Relaxed crystal structures

SrLa2Se4 (I-42d), relaxed in r2SCAN:
{"group": "I-42d", "cell": {"a": 9.176, "c": 9.149}, "sites": [["Sr", "4a", 0, 0, 0], ["La", "8d", 0.3712, 0.25, 0.125], ["Se", "16e", 0.0746, 0.3251, 0.9432]]}

SrCa2Te2I2 (R-3m), relaxed in r2SCAN:
{"group": "R-3m", "cell": {"a": 4.592, "c": 44.329}, "sites": [["Sr", "3a", 0, 0, 0], ["Ca", "6c", 0, 0, 0.4193], ["Te", "6c", 0, 0, 0.2883], ["I", "6c", 0, 0, 0.1248]]}

Sr3SbBr3 (Pm-3m), relaxed in r2SCAN:
{"group": "Pm-3m", "cell": {"a": 6.431}, "sites": [["Sb", "1a", 0, 0, 0], ["Sr", "3d", 0.5, 0, 0], ["Br", "3c", 0, 0.5, 0.5]]}

SrCa2SbI3 (P4/mmm), relaxed in r2SCAN:
{"group": "P4/mmm", "cell": {"a": 6.457, "c": 6.543}, "sites": [["Sb", "1a", 0, 0, 0], ["Sr", "1b", 0, 0, 0.5], ["Ca", "2f", 0, 0.5, 0], ["I", "1c", 0.5, 0.5, 0], ["I", "2e", 0, 0.5, 0.5]]}

Sr3SbI3 (I4132), relaxed in r2SCAN:
{"group": "I4_132", "cell": {"a": 13.43}, "sites": [["Sb", "8a", 0.125, 0.125, 0.125], ["Sr", "24g", 0.125, 0.1175, 0.3675], ["I", "24h", 0.125, 0.3765, 0.8735]]}

Sr2CuTeF3 (P4/nmm), relaxed in r2SCAN:
{"group": "P4/nmm", "origin": 2, "cell": {"a": 4.167, "c": 15.131}, "sites": [["Sr", "2c", 0.25, 0.25, 0.0946], ["Sr", "2c", 0.25, 0.25, 0.7198], ["Cu", "2b", 0.75, 0.25, 0.5], ["Te", "2c", 0.25, 0.25, 0.392], ["F", "2a", 0.75, 0.25, 0], ["F", "4f", 0.75, 0.25, 0.1881]]}

LiSr2TeF3 (P4/nmm), relaxed in r2SCAN:
{"group": "P4/nmm", "origin": 2, "cell": {"a": 4.205, "c": 15.427}, "sites": [["Sr", "2c", 0.25, 0.25, 0.0923], ["Sr", "2c", 0.25, 0.25, 0.7278], ["Li", "2b", 0.75, 0.25, 0.5], ["Te", "2c", 0.25, 0.25, 0.3859], ["F", "2a", 0.75, 0.25, 0], ["F", "4f", 0.75, 0.25, 0.1832]]}

Sr3AsBr3 (Pm-3m), relaxed in r2SCAN:
{"group": "Pm-3m", "cell": {"a": 6.253}, "sites": [["As", "1a", 0, 0, 0], ["Sr", "3d", 0.5, 0, 0], ["Br", "3c", 0, 0.5, 0.5]]}

Sr3SbBr3 (I4132), relaxed in r2SCAN:
{"group": "I4_132", "cell": {"a": 12.931}, "sites": [["Sb", "8a", 0.125, 0.125, 0.125], ["Sr", "24g", 0.125, 0.1242, 0.3742], ["Br", "24h", 0.125, 0.3711, 0.8789]]}

Sr3SbBr3 (Pmma), relaxed in r2SCAN:
{"group": "Pmma", "cell": {"a": 6.462, "b": 6.403, "c": 13}, "sites": [["Sb", "2e", 0.25, 0, 0.1326], ["Sr", "2e", 0.25, 0, 0.8782], ["Sr", "2f", 0.25, 0.5, 0.1406], ["Sr", "2e", 0.25, 0, 0.3781], ["Br", "2f", 0.25, 0.5, 0.8887], ["Br", "2e", 0.25, 0, 0.6176], ["Br", "2f", 0.25, 0.5, 0.3746]]}

Sr3SbBr3 (P21/m), relaxed in r2SCAN:
{"group": "P2_1/m", "cell": {"a": 6.413, "b": 6.456, "c": 12.947, "beta": 93.12}, "sites": [["Sb", "2e", 0.0169, 0.25, 0.1339], ["Sr", "2e", 0.9883, 0.25, 0.8778], ["Sr", "2e", 0.5177, 0.25, 0.1412], ["Sr", "2e", 0.0513, 0.25, 0.381], ["Br", "2e", 0.4887, 0.25, 0.8883], ["Br", "2e", 0.9862, 0.25, 0.618], ["Br", "2e", 0.5428, 0.25, 0.3764]]}
